Relaxed point defects in GaSnF5 (C2/c)

Each is one defect in a periodic cell, named by the atoms that it adds and removes. Nearby atoms may have rearranged, and its site needn't be the most stable one. Unless it was free, the lattice is the bulk crystal's, which may come from another functional.

One F vacancy (F39Ga8Sn8, charge +1), loosely relaxed in r2SCAN:
55
Lattice="5.3491 0 7.8432 1.9123 7.4591 -7.0142 -1.9123 7.4591 7.0142" pbc="T T T"
F 2.539 7.322 -3.037
Sn 4.188 7.193 -1.256
F 3.282 5.511 -0.211
Ga 0.029 14.838 -0.002
F 1.779 7.939 0.269
F 1.792 3.33 0.411
Ga 3.615 3.733 0.405
Ga 3.64 11.159 0.398
F 5.535 6.836 0.483
F 1.776 10.802 0.497
F 0.366 5.752 0.734
F 0.346 13.05 0.657
F 4.004 9.383 1.013
Sn -0.236 11.264 1.837
F 3.499 4.315 2.238
Sn 3.036 7.798 2.174
F 3.598 11.749 2.255
F 6.722 7.899 2.597
F 2.24 2.07 3.128
F 2.25 9.588 3.125
F 1.12 12.006 3.303
F 0.983 4.388 3.354
Ga -0.933 7.513 3.465
F 5.866 5.437 3.631
F 0.88 7.089 3.642
Ga 2.652 3.765 3.912
Ga 2.734 11.257 3.923
F 4.577 7.981 4.114
F -0.566 9.253 4.149
Ga 6.169 7.125 4.262
F 4.283 3.119 4.523
F 4.385 10.616 4.53
F 3.045 5.477 4.67
F 3.152 12.936 4.716
F -1.316 6.813 5.246
F 1.795 3.16 5.565
F 1.877 10.665 5.555
Sn 2.14 7.139 5.722
F 5.741 6.682 6.073
Sn 5.718 3.403 6.172
Sn 5.555 11.196 6.274
F 1.301 5.472 6.806
F 5.128 9.165 6.914
F 4.95 1.645 7.134
F -0.14 7.923 7.345
F 3.625 11.49 7.349
F 3.574 4.078 7.355
F 3.548 6.991 7.535
Ga 5.341 7.461 7.788
F 2.137 9.432 8.064
Sn 1.244 7.828 9.219
F 4.831 8.161 9.51
Sn 4.864 4.084 9.603
F 3.997 5.772 10.639
F 2.623 7.978 11.086

One F vacancy (F39Ga8Sn8, charge -1), loosely relaxed in r2SCAN:
55
Lattice="5.3491 0 7.8432 1.9123 7.4591 -7.0142 -1.9123 7.4591 7.0142" pbc="T T T"
Ga 1.131 7.56 -4.017
F 2.92 7.03 -3.375
F 1.387 9.27 -2.983
F 0.604 6.977 -1.917
Sn 0.499 10.837 -1.825
Sn 0.461 3.375 -1.689
Sn 4.116 7.126 -1.339
F 3.211 5.419 -0.349
Ga 0.072 7.432 -0.13
F 1.844 10.666 0.105
F 1.876 3.215 0.171
F 1.831 7.952 0.203
Ga 3.599 11.183 0.417
F 0.435 5.69 0.636
F 5.304 7.024 0.691
F 0.386 13.083 0.704
F 4.011 9.47 1.178
Ga 7.091 7.562 1.338
F -0.474 7.931 1.749
Sn -0.478 11.452 1.752
F 3.212 4.383 2.173
Sn 3.159 7.747 2.181
F 3.098 11.839 2.159
F 2.289 2.016 3.145
F 2.229 9.461 3.187
F 0.935 4.249 3.6
F 5.922 5.623 3.63
F 0.883 11.7 3.67
Ga 2.697 3.727 3.913
F 0.738 6.899 3.919
F 4.57 7.971 3.871
Ga 2.652 11.174 3.92
F 4.452 3.21 4.233
F -0.57 9.204 4.239
F 4.431 10.671 4.166
F 3.086 5.456 4.665
F 3.102 12.877 4.682
F 2.187 3.089 5.669
Sn 2.193 7.141 5.674
F 2.196 10.508 5.673
F 1.301 5.455 6.681
F 4.966 9.204 7.105
F 4.919 1.807 7.308
F 3.657 6.897 7.421
Ga 1.747 11.173 7.427
F -0.173 7.967 7.457
F 3.453 4.242 7.729
F 3.516 11.697 7.675
F 2.163 9.459 8.158
Sn 1.229 7.745 9.167
Sn 4.868 4.08 9.589
F 3.959 5.693 10.701
F 2.566 7.96 11.133
Ga 4.323 7.434 11.471
F 3.785 6.972 13.253

One F vacancy (F39Ga8Sn8, charge -2, atomic moments summing to 0.8 μB), loosely relaxed in r2SCAN:
55
Lattice="5.3491 0 7.8432 1.9123 7.4591 -7.0142 -1.9123 7.4591 7.0142" pbc="T T T"
Ga 1.11 7.604 -3.911
F 3.073 7.029 -3.404
F 1.435 9.356 -2.765
F 0.673 6.909 -1.815
Sn 0.481 10.902 -1.73
Sn 4.14 7.112 -1.338
F 3.183 5.39 -0.398
Ga 0.095 7.427 -0.087
F 1.884 10.648 0.105
F 1.85 3.211 0.158
F 1.849 7.956 0.266
Ga 3.635 11.183 0.424
F 0.445 5.675 0.693
F 0.411 13.057 0.742
F 5.119 7.028 0.782
F 4.051 9.501 1.234
Ga 7.084 7.628 1.304
Sn -0.47 4.019 1.735
F -0.46 7.941 1.744
Sn -0.472 11.459 1.762
F 3.171 4.394 2.164
Sn 3.214 7.707 2.207
F 3.133 11.862 2.164
F 2.242 2.038 3.095
F 2.229 9.491 3.168
F 0.906 4.273 3.606
F 5.883 5.582 3.614
F 0.929 11.734 3.667
Ga 2.662 3.722 3.905
F 0.723 6.903 3.907
Ga 2.687 11.17 3.919
F 4.443 7.937 4.056
F 4.407 3.177 4.226
F -0.582 9.19 4.196
F 4.467 10.661 4.152
F 3.067 5.432 4.666
F 3.162 12.846 4.731
F 2.188 3.074 5.671
Sn 2.195 7.177 5.667
F 2.209 10.495 5.672
Sn 5.82 3.424 6.047
F 1.323 5.435 6.677
F 4.861 1.89 7.093
F 4.981 9.202 7.143
F -0.077 7.946 7.303
F 3.681 6.911 7.42
Ga 1.72 11.163 7.425
F 3.479 4.275 7.735
F 3.478 11.716 7.697
F 2.155 9.474 8.168
Sn 1.16 7.707 9.13
F 3.958 5.673 10.61
F 2.567 7.967 11.025
Ga 4.305 7.415 11.417
F 3.707 6.888 13.12

One Sn vacancy (F40Ga8Sn7, charge -2), loosely relaxed in r2SCAN:
55
Lattice="5.3491 0 7.8432 1.9123 7.4591 -7.0142 -1.9123 7.4591 7.0142" pbc="T T T"
F 1.462 8.06 -5.254
F 2.703 6.922 -3.171
F 1.374 9.159 -2.843
Sn 0.694 11.027 -2.043
Sn 4.117 7.142 -1.342
F 3.201 5.457 -0.349
Ga 0.01 7.506 0
Ga 0.018 14.889 0.024
F 1.856 3.138 0.071
F 1.939 10.764 0.132
F 1.856 8.054 0.181
Ga 3.576 3.73 0.417
F 0.472 5.865 0.59
F 5.486 6.938 0.551
F 0.393 13.145 0.741
F 4.053 9.398 1.171
F -0.433 8.213 1.765
F 2.985 4.355 2.145
Sn 3.024 7.743 2.114
F 3.319 11.811 2.171
F 2.248 1.944 3.154
F 2.258 9.473 3.155
F 1.002 11.738 3.515
F 5.912 5.692 3.586
F 0.87 7.055 3.813
Ga 2.585 3.683 3.902
F 0.775 4.083 3.862
Ga 2.737 11.189 3.901
F 4.498 7.905 3.953
F 4.387 3.31 4.169
F 4.455 10.597 4.247
Ga 6.278 7.435 4.309
F -0.645 9.216 4.266
F 3.002 5.446 4.616
F 3.112 12.914 4.668
F -1.408 6.839 5.312
F 2.219 2.96 5.671
Sn 2.218 7.152 5.674
F 2.198 10.587 5.667
F 5.716 6.847 6.018
Sn 5.614 3.561 6.38
F 1.414 5.45 6.721
F 5.036 9.218 7.097
F 4.921 1.701 7.184
F -0.099 7.892 7.331
Ga 1.823 3.683 7.433
F 3.628 4.089 7.501
F 3.513 7.068 7.619
F 3.395 11.737 7.822
F 2.13 9.472 8.185
Sn 1.355 7.742 9.215
Sn 4.865 11.423 9.595
F 3.938 5.873 10.741
F 2.563 8.075 11.097
Ga 4.39 7.508 11.355

One interstitial Ga atom (F40Ga9Sn8, charge +3), loosely relaxed in r2SCAN:
57
Lattice="5.3491 0 7.8432 1.9123 7.4591 -7.0142 -1.9123 7.4591 7.0142" pbc="T T T"
F 1.589 8.163 -5.251
Ga 1.024 7.516 -3.528
F 2.843 7.084 -3.206
F 1.276 9.288 -2.92
F 0.491 6.965 -1.779
Sn 0.593 3.252 -1.702
Sn 0.499 10.954 -1.653
Sn 4.364 7.265 -1.454
F 3.297 5.43 -0.045
F 1.707 10.714 0.288
F 1.695 8.04 0.393
Ga 3.492 11.222 0.377
F 2.042 3.554 0.68
F 0.503 5.771 0.738
F 5.402 6.99 0.754
Ga 7.235 7.444 0.836
F 0.45 13.224 0.781
F 3.968 9.418 1.146
Ga 2.148 5.403 1.536
Sn 3.139 7.835 2.134
F 3.167 11.833 2.173
F 3.746 4.355 2.251
F 1.359 4.479 3.017
F 2.235 9.385 3.125
F 2.388 2.049 3.19
F 0.848 11.661 3.528
F 5.959 5.785 3.693
F 0.746 6.878 3.718
F 4.546 7.97 3.697
Ga 2.599 11.165 3.875
Ga 2.815 3.666 4.018
F 4.389 10.661 4.134
F -0.611 9.062 4.191
F 4.499 3.116 4.518
F 3.119 5.4 4.676
F 2.981 12.812 4.743
F 1.893 3.13 5.592
F 1.965 10.444 5.562
Sn 2.181 7.12 5.654
F 1.216 5.479 6.667
F 4.843 1.684 7.091
F 4.896 9.26 7.074
F -0.148 8.073 7.163
Ga 2.018 11.005 7.342
F 3.74 11.627 7.278
F 3.583 6.852 7.45
F 3.388 4.124 7.684
Ga 5.267 7.552 7.804
F 2.253 9.337 8.085
Sn 1.094 7.729 9.064
F 4.664 8.012 9.56
Sn 4.846 11.571 9.641
Sn 4.272 3.686 9.679
F 3.9 5.6 10.601
F 2.44 7.765 11.157
Ga 4.293 7.339 11.329
F 3.793 6.74 13.116

One interstitial Ga atom (F40Ga9Sn8, charge +1), loosely relaxed in r2SCAN:
57
Lattice="5.3491 0 7.8432 1.9123 7.4591 -7.0142 -1.9123 7.4591 7.0142" pbc="T T T"
F 2.072 7.852 -5.183
Ga 1.019 7.429 -3.588
F 1.333 9.2 -2.893
F 2.545 6.814 -2.752
Sn 0.597 10.987 -1.891
Sn 0.508 3.376 -1.732
Sn 4.21 7.08 -1.246
F 1.97 10.552 -0.254
F 3.292 5.435 -0.191
F 0.139 5.832 0.027
F 1.942 3.168 0.071
F 1.666 7.944 0.144
Ga 3.524 11.276 0.426
F 0.527 13.012 0.545
F 5.603 6.939 0.697
F 3.962 9.512 1.266
F -0.458 8.099 1.683
Sn -0.459 11.441 1.728
Sn 0.403 4.647 1.874
Sn 2.815 7.672 2.11
F 2.555 11.717 2.082
F 3.086 4.294 2.246
Ga 5.665 10.071 2.43
F 2.092 9.372 3.228
F 4.915 8.191 3.267
F 2.305 1.99 3.401
F 5.972 5.727 3.533
F 0.798 6.895 3.653
F 4.299 10.675 3.887
Ga 2.474 11.135 3.94
F 0.657 11.52 4.027
F 4.645 3.253 4.055
Ga 2.823 3.689 4.09
F 0.95 4.075 4.155
F -0.584 9.109 4.261
F 3.171 5.466 4.643
F 2.998 12.856 4.591
Sn 2.167 7.192 5.659
F 5.232 7.185 5.756
F 2.387 10.517 5.773
F 2.652 3.147 5.927
F 1.3 5.479 6.631
Ga -1.741 7.32 6.956
F 0.089 7.808 6.953
F 4.906 9.423 7.132
F 5.022 1.632 7.257
Ga 1.78 11.145 7.492
F 3.3 7.215 7.617
Ga 5.159 7.645 7.652
F 3.498 11.723 7.906
F 3.167 4.343 8.245
F 2.117 9.46 8.293
Sn 1.168 7.78 9.234
F 4.027 5.748 10.531
F 2.582 7.958 10.964
Ga 4.351 7.461 11.275
F 3.837 6.739 12.982

One interstitial Ga atom (F40Ga9Sn8, charge +2, atomic moments summing to 0.8 μB), loosely relaxed in r2SCAN:
57
Lattice="5.3491 0 7.8432 1.9123 7.4591 -7.0142 -1.9123 7.4591 7.0142" pbc="T T T"
F 2.068 7.915 -5.159
Ga 1.074 7.431 -3.532
F 1.267 9.242 -2.918
F 2.666 6.888 -2.784
Sn 0.5 3.43 -1.776
Sn 4.33 7.069 -1.262
F 3.319 5.46 -0.257
F 1.964 10.586 -0.332
F 1.926 3.206 -0.047
F 1.701 8.01 0.174
F 0.387 5.843 0.433
Ga 3.521 11.267 0.38
F 0.523 13.045 0.554
F 5.589 6.966 0.763
F 3.94 9.449 1.196
F -0.395 8.13 1.743
Sn -0.468 11.465 1.741
Sn 0.216 4.288 1.916
F 2.584 11.687 2.035
F 2.852 4.359 2.137
Sn 2.66 7.556 2.135
Ga 5.482 9.836 2.319
F 2.107 9.361 3.23
F 4.939 8.164 3.274
F 2.282 2.062 3.382
F 6.017 5.748 3.584
F 0.84 6.964 3.702
F 4.343 10.64 3.759
F 4.621 3.355 3.925
Ga 2.488 11.126 3.9
Ga 2.808 3.779 4.028
F 0.923 4.196 4.027
F 0.664 11.512 4.034
F -0.658 9.121 4.316
F 3.057 12.824 4.527
F 3.152 5.553 4.571
Sn 2.209 7.247 5.736
F 2.463 10.539 5.744
F 2.634 3.216 5.856
F 5.399 7.068 5.88
Sn 5.796 10.956 6.014
F 1.363 5.508 6.677
F 0.053 7.844 6.923
Ga -1.758 7.35 6.978
F 4.87 9.347 7.144
Ga 1.756 11.172 7.43
F 4.921 1.725 7.458
F 3.412 7.077 7.672
Ga 5.217 7.593 7.743
F 3.438 11.748 7.964
F 3.234 4.143 8.25
F 2.061 9.484 8.231
Sn 1.114 7.828 9.241
F 4.162 5.686 10.58
F 2.618 7.929 10.89
Ga 4.374 7.451 11.296
F 3.758 6.78 12.987

One interstitial Sn atom (F40Ga8Sn9, charge +4), loosely relaxed in r2SCAN:
57
Lattice="5.3491 0 7.8432 1.9123 7.4591 -7.0142 -1.9123 7.4591 7.0142" pbc="T T T"
F 1.83 8.154 -5.164
Ga 1.231 7.511 -3.435
F 3.019 7.013 -3.132
F 1.471 9.241 -2.758
Sn 0.707 3.127 -1.737
F 0.577 6.908 -1.736
Sn 0.534 10.941 -1.667
Sn 4.404 7.256 -1.474
F 3.238 5.57 -0.009
F 1.777 10.556 0.257
Ga 3.479 11.266 0.368
F 1.505 7.633 0.606
F 1.967 3.721 0.724
F 0.159 5.595 0.679
F 0.477 13.223 0.725
F 5.385 7.116 1.167
F 4.151 9.502 1.186
Sn 1.915 5.738 1.669
Sn 3.634 7.873 2.227
F 3.167 11.811 2.183
F 3.695 4.453 2.291
F 1.271 4.376 3.089
F 2.441 2.034 3.225
F 0.712 6.793 3.156
F 2.45 9.317 3.186
F 0.84 11.536 3.481
F 6.069 5.839 3.713
F 4.773 8.076 3.878
Ga 2.61 11.134 3.897
Ga 2.848 3.667 4.022
F -0.581 8.914 4.071
F 4.411 10.677 4.214
F 4.571 3.179 4.501
F 3.049 5.454 4.6
F 2.947 12.797 4.746
F 1.992 3.135 5.622
Sn 1.985 7.13 5.554
F 1.889 10.493 5.601
F 1.116 5.47 6.614
F 4.831 1.624 7.088
Ga -1.866 7.458 7.053
F -0.089 8.126 7.054
F 4.906 9.246 7.069
F 3.432 6.909 7.166
F 3.68 11.724 7.29
Ga 1.945 11.147 7.362
F 3.355 4.255 7.682
Ga 5.104 7.513 7.716
F 2.209 9.461 8.078
Sn 1.155 7.801 9.017
F 4.302 7.905 9.403
Sn 4.217 3.655 9.615
Sn 4.813 11.584 9.591
F 3.784 5.526 10.64
Ga 4.177 7.269 11.233
F 2.338 7.748 11.152
F 3.779 6.745 13.092

One interstitial Sn atom (F40Ga8Sn9, charge +2), loosely relaxed in r2SCAN:
57
Lattice="5.3491 0 7.8432 1.9123 7.4591 -7.0142 -1.9123 7.4591 7.0142" pbc="T T T"
F 2.581 7.189 -3.633
F 1.173 9.131 -2.918
Sn 0.58 3.487 -1.582
F 0.617 6.76 -1.647
Sn 3.885 7.07 -1.414
F 3.248 5.369 -0.226
F 5.508 6.879 0.041
Ga 0.056 7.497 0.052
Ga 3.511 11.199 0.27
F 1.832 7.968 0.362
F 1.71 10.756 0.36
F 2.003 3.128 0.476
F 0.18 13.077 0.66
F 0.31 5.766 0.795
F 4.065 9.514 0.974
F -0.449 8.228 1.771
Sn 0.736 2.07 2.139
Sn 3.247 7.832 2.105
F 3.49 11.839 2.159
F 3.746 4.252 2.255
F 6.116 7.811 2.422
F 2.292 9.515 3.058
F 2.617 1.977 3.238
F 1.204 4.142 3.166
F 0.963 11.822 3.34
Ga -0.805 7.662 3.583
F 0.951 7.027 3.683
F 5.789 5.55 3.815
Ga 2.633 11.191 3.871
Ga 2.859 3.832 3.951
F -0.373 9.341 4.309
Ga 6.062 7.314 4.376
F 4.27 7.827 4.378
F 4.357 10.68 4.353
F 4.479 3.275 4.644
F 2.995 12.94 4.557
F 3.04 5.537 4.674
F -1.109 6.927 5.329
F 1.87 3.154 5.489
Sn 2.114 7.211 5.643
F 1.939 10.559 5.553
Sn 5.745 10.929 6.14
F 1.199 5.495 6.705
F 4.998 9.151 7.082
F 5.06 1.714 7.246
F 3.459 4.252 7.3
F 3.722 11.51 7.281
Ga 1.902 11.111 7.413
F 3.591 6.955 7.711
F -0.385 7.856 7.754
Ga 5.241 14.78 7.777
F 2.321 9.358 8.087
Sn 1.832 7.579 9.257
Sn 4.145 4.418 9.395
Sn 4.803 11.403 9.648
F 3.81 6.051 10.681
F 2.76 8.197 11.17

One interstitial Sn atom (F40Ga8Sn9, charge +3, atomic moments summing to 0.9 μB), loosely relaxed in r2SCAN:
57
Lattice="5.3491 0 7.8432 1.9123 7.4591 -7.0142 -1.9123 7.4591 7.0142" pbc="T T T"
F 1.833 8.148 -5.15
Ga 1.211 7.504 -3.433
F 2.968 6.945 -3.104
F 1.524 9.207 -2.703
Sn 0.712 3.215 -1.749
F 0.549 6.885 -1.739
Sn 0.566 10.929 -1.693
Sn 4.313 7.228 -1.401
F 3.333 5.499 -0.077
F 1.769 10.619 0.29
F 0.071 5.62 0.632
F 1.457 7.702 0.604
F 1.968 3.627 0.65
F 0.511 13.205 0.768
F 5.487 7.105 1.014
F 4.214 9.634 1.171
Sn 1.847 5.687 1.696
Sn 3.67 7.967 2.23
F 3.233 11.867 2.172
F 3.758 4.243 2.301
F 1.175 4.199 3.125
F 2.448 1.944 3.209
F 2.417 9.423 3.166
F 0.615 6.741 3.366
F 0.879 11.644 3.464
F 6.014 5.851 3.673
F 4.794 8.132 3.937
Ga 2.627 11.188 3.895
Ga 2.8 3.605 3.99
F -0.595 8.955 4.104
F 4.419 10.7 4.223
F 2.99 5.418 4.528
F 4.482 3.13 4.605
F 3.007 12.844 4.737
Sn 1.992 7.155 5.49
F 1.923 3.117 5.601
F 1.919 10.518 5.586
F 1.105 5.498 6.551
F 4.911 9.244 7.047
Ga -1.821 7.456 7.072
F -0.014 8.024 7.086
F 4.975 1.705 7.177
F 3.4 6.962 7.175
Ga 1.568 3.853 7.343
F 3.721 11.648 7.308
Ga 1.955 11.109 7.381
F 3.36 4.332 7.571
Ga 5.086 7.514 7.722
F 2.224 9.379 8.01
Sn 1.251 7.732 9.041
F 4.295 7.922 9.438
Sn 4.161 3.712 9.535
Sn 4.815 11.586 9.592
F 3.712 5.566 10.599
F 2.331 7.786 11.232
Ga 4.145 7.29 11.274
F 3.791 6.748 13.122

One interstitial Sn atom (F40Ga8Sn9, charge +1, atomic moments summing to 0.6 μB), loosely relaxed in r2SCAN:
57
Lattice="5.3491 0 7.8432 1.9123 7.4591 -7.0142 -1.9123 7.4591 7.0142" pbc="T T T"
F 2.697 7.019 -3.461
F 1.264 9.158 -2.992
F 0.802 6.813 -1.627
Sn 4.091 7.102 -1.407
F 3.36 5.428 -0.21
F 5.819 6.791 -0.039
Ga 0.034 7.5 -0.004
Ga 0.068 14.816 0.038
F 1.657 10.694 0.215
Ga 3.484 11.077 0.223
F 1.96 3.275 0.452
F 1.714 8.045 0.549
F 0.339 13.081 0.742
F 0.302 5.803 0.769
F 3.978 9.388 0.926
Sn 0.314 2.646 1.984
F 3.18 11.678 2.07
Sn 3.152 7.724 2.151
F 3.757 4.246 2.253
F 6.242 7.789 2.455
F 1.208 4.278 3.136
F 2.263 9.446 3.08
F 2.514 2.016 3.168
F 0.875 11.742 3.431
F 1.065 7.246 3.489
Ga -0.782 7.654 3.648
F 5.825 5.534 3.805
Ga 2.816 3.769 3.911
Ga 2.578 11.132 3.859
F -0.497 9.436 4.151
F 4.328 10.649 4.281
Ga 6.204 7.307 4.374
F 4.387 7.766 4.409
F 2.999 12.895 4.501
F 4.415 3.146 4.604
F 3.062 5.462 4.664
F 1.775 3.098 5.412
F -0.723 7.181 5.531
F 1.942 10.544 5.57
Sn 2.173 7.166 5.662
Sn 5.72 10.951 6.09
Sn 5.769 3.547 6.236
F 1.265 5.426 6.71
F 4.985 9.15 7.042
F 3.442 4.012 7.215
F 5.101 1.736 7.299
F 3.694 6.865 7.288
F 3.721 11.509 7.302
Ga 1.885 11.132 7.41
F -0.309 7.964 7.934
F 2.283 9.363 8.036
Sn 1.561 7.692 9.26
Sn 3.71 5.024 9.395
F 4.577 8.04 9.555
Sn 4.831 11.394 9.638
F 4.269 5.814 11.369
F 2.694 7.909 11.369

Ga in place of one F atom (F39Ga9Sn8, charge -2), loosely relaxed in r2SCAN:
56
Lattice="5.3491 0 7.8432 1.9123 7.4591 -7.0142 -1.9123 7.4591 7.0142" pbc="T T T"
F 3.144 6.991 -3.458
Ga 1.298 7.616 -3.34
F 1.715 9.373 -2.19
F 0.869 6.874 -1.61
Sn 0.471 10.925 -1.576
Sn 4.241 7.167 -1.276
F 3.23 5.4 -0.384
F 1.832 3.175 -0.062
F 5.766 6.585 0.022
Ga 0.056 0.047 0.071
F 1.728 10.787 0.226
Ga 3.582 3.708 0.377
Ga 3.577 11.198 0.366
F 0.265 5.639 0.727
F 1.552 7.971 0.747
F 3.768 9.404 0.695
F 0.479 13.109 0.77
Sn -0.468 11.525 1.816
F 2.941 4.383 2.066
F 3.234 11.825 2.177
Sn 3.4 7.849 2.342
Ga 5.929 8.689 2.485
F 2.211 2.02 3.109
F 2.319 9.543 3.102
F 0.836 7.056 3.452
F 0.761 4.232 3.586
F 5.954 5.693 3.676
F 0.972 11.73 3.69
Ga 2.574 3.768 3.838
Ga 2.742 11.208 3.936
F 4.367 3.255 4.043
F -0.537 9.277 4.022
F 4.523 10.703 4.211
F 2.924 5.481 4.561
F 3.833 7.911 4.595
F 3.158 12.9 4.675
F -1.008 6.944 5.362
F 2.176 3.183 5.591
Sn 2.085 7.257 5.607
F 2.296 10.511 5.675
Sn 5.792 3.494 5.915
F 4.87 1.854 6.701
F 1.278 5.419 6.723
F 3.678 6.851 7.19
F 4.908 9.181 7.172
F 0.013 7.968 7.524
F 3.471 4.177 7.758
Ga 5.317 7.436 7.867
F 3.413 11.666 7.855
F 2.098 9.488 8.151
Sn 1.285 7.737 9.218
F 4.37 7.958 9.5
Sn 4.752 4.007 9.616
F 3.941 5.64 10.689
Ga 4.379 7.462 11.363
F 2.545 7.826 11.441

Ga in place of one F atom (F39Ga9Sn8, charge -3, atomic moments summing to 0.6 μB), loosely relaxed in r2SCAN:
56
Lattice="5.3491 0 7.8432 1.9123 7.4591 -7.0142 -1.9123 7.4591 7.0142" pbc="T T T"
Ga 1.892 7.448 -6.933
F 3.16 6.967 -3.478
Ga 1.264 7.552 -3.465
F 1.685 9.339 -2.219
F 0.794 6.908 -1.725
Sn 0.579 10.983 -1.649
Sn 4.168 7.161 -1.258
F 3.154 5.394 -0.371
F 1.781 3.126 -0.1
F 5.772 6.512 -0.09
F 1.843 10.809 0.169
Ga 3.495 3.714 0.412
F 0.28 5.779 0.498
F 1.575 8.077 0.593
F 3.85 9.396 0.746
F 0.449 13.051 0.726
Sn -0.367 4.042 1.752
Sn -0.459 11.418 1.753
F 2.709 4.344 2.081
F 3.271 11.804 2.203
Sn 3.563 7.791 2.392
Ga 6.016 8.814 2.464
F 2.384 9.503 3.145
F 2.208 1.991 3.182
F 0.797 7.01 3.464
F 0.976 11.667 3.649
F 5.995 5.556 3.676
F 4.387 3.272 3.933
Ga 2.567 3.742 3.895
F 0.741 4.186 3.968
F -0.564 9.279 4.008
Ga 2.747 11.177 3.956
F 4.505 10.676 4.308
F 2.974 5.467 4.577
F 3.864 7.884 4.624
F 3.09 12.897 4.664
F -1.016 6.987 5.368
Sn 2.052 7.258 5.574
F 2.376 3.142 5.672
F 2.27 10.544 5.729
Sn 5.733 3.501 5.888
F 4.784 1.879 6.641
F 1.388 5.424 6.764
F 3.611 7.001 7.189
F 4.881 9.29 7.152
Ga 1.765 3.73 7.425
F -0.016 7.888 7.578
F 3.554 4.195 7.81
Ga 5.319 7.54 7.79
F 3.24 11.761 8.046
F 2.029 9.498 8.165
Sn 1.283 7.697 9.243
F 4.402 8.005 9.493
F 3.891 5.684 10.716
Ga 4.346 7.452 11.344
F 2.514 7.865 11.429

Ga in place of one Sn atom (F40Ga9Sn7, charge +1), loosely relaxed in r2SCAN:
56
Lattice="5.3491 0 7.8432 1.9123 7.4591 -7.0142 -1.9123 7.4591 7.0142" pbc="T T T"
F 1.463 8.157 -5.237
Ga 1.004 7.476 -3.49
F 2.803 6.962 -3.287
F 1.395 9.168 -2.699
Sn 0.497 3.445 -1.661
F 0.6 6.825 -1.714
Sn 4.125 7.062 -1.348
F 3.215 5.373 -0.375
Ga 0.041 7.55 -0.02
F 1.885 3.139 0.05
F 1.813 10.739 0.119
F 1.801 8.014 0.315
Ga 3.586 11.138 0.45
F 5.409 6.988 0.677
F 0.398 13.215 0.731
F 0.529 5.773 0.794
Ga 7.218 7.479 0.847
F 4.068 9.448 1.055
Sn -0.459 11.526 1.775
F 3.088 4.328 2.098
Sn 3.253 7.739 2.152
F 3.153 11.809 2.167
F 0.533 3.978 3.002
F 2.213 1.995 3.238
F 2.322 9.423 3.162
F 5.921 5.758 3.626
F 0.927 11.649 3.714
Ga 2.705 3.684 3.832
F 0.644 6.87 3.888
Ga 2.713 11.134 3.923
F 4.542 7.932 4.118
F 4.536 10.676 4.107
F 4.481 3.313 4.163
F -0.524 9.255 4.277
F 2.789 5.452 4.427
F 3.141 12.848 4.678
F 2.194 3.22 5.65
Sn 2.191 7.164 5.658
F 2.311 10.442 5.672
Sn 5.78 10.875 6.015
F 1.566 5.443 6.851
F 4.922 1.727 7.09
F 4.89 9.221 7.084
F -0.129 7.903 7.216
Ga 1.747 11.12 7.388
F 3.694 6.852 7.523
F 3.504 11.664 7.704
F 2.107 9.413 8.179
F 3.769 4.003 8.311
Sn 1.153 7.75 9.175
Ga 4.8 4.689 9.609
F 4.865 8.078 9.613
F 3.794 5.822 10.587
F 2.56 8.065 11.041
Ga 4.309 7.584 11.402
F 3.726 6.848 13.08

Ga in place of one Sn atom (F40Ga9Sn7, charge -1), relaxed in r2SCAN:
56
Lattice="5.3491 0 7.8432 1.9123 7.4591 -7.0142 -1.9123 7.4591 7.0142" pbc="T T T"
F 1.444 8.052 -5.264
F 2.733 6.913 -3.216
F 1.409 9.133 -2.772
Sn 0.603 10.906 -1.89
Sn 4.108 7.124 -1.34
F 3.197 5.452 -0.332
Ga 0.004 7.511 -0.003
Ga 0.003 14.885 0.002
F 1.871 3.15 0.057
F 1.811 8.011 0.243
F 1.887 10.713 0.157
Ga 3.597 3.722 0.416
F 5.482 6.919 0.538
F 0.421 5.839 0.731
F 0.404 13.153 0.725
F 4.063 9.434 1.159
F -0.471 8.205 1.75
F 3.031 4.354 2.155
Sn 3.123 7.772 2.151
F 3.267 11.813 2.177
F 2.23 1.976 3.165
F 2.258 9.464 3.158
F 5.898 5.699 3.598
F 0.951 11.71 3.575
F 0.837 7.021 3.769
Ga 2.617 3.701 3.924
F 0.837 4.201 3.855
Ga 2.701 11.181 3.919
F 4.525 7.93 4.027
F 4.409 3.251 4.175
Ga 6.303 7.428 4.324
F -0.598 9.222 4.26
F 4.429 10.61 4.273
F 3.066 5.444 4.65
F 3.108 12.908 4.667
F -1.417 6.822 5.26
F 2.191 2.979 5.672
Sn 2.195 7.122 5.675
F 2.194 10.556 5.675
F 5.796 6.821 6.076
Sn 5.7 3.449 6.216
F 1.321 5.446 6.692
F 4.899 1.675 7.105
F 4.989 9.222 7.084
F -0.126 7.922 7.297
Ga 1.768 3.705 7.419
F 3.548 4.2 7.489
F 3.55 7.023 7.587
F 3.435 11.709 7.776
F 2.129 9.463 8.191
Sn 1.262 7.77 9.197
Ga 4.869 4.208 9.589
Sn 4.87 11.46 9.595
F 3.965 5.845 10.61
F 2.583 8.021 11.088
Ga 4.387 7.515 11.342
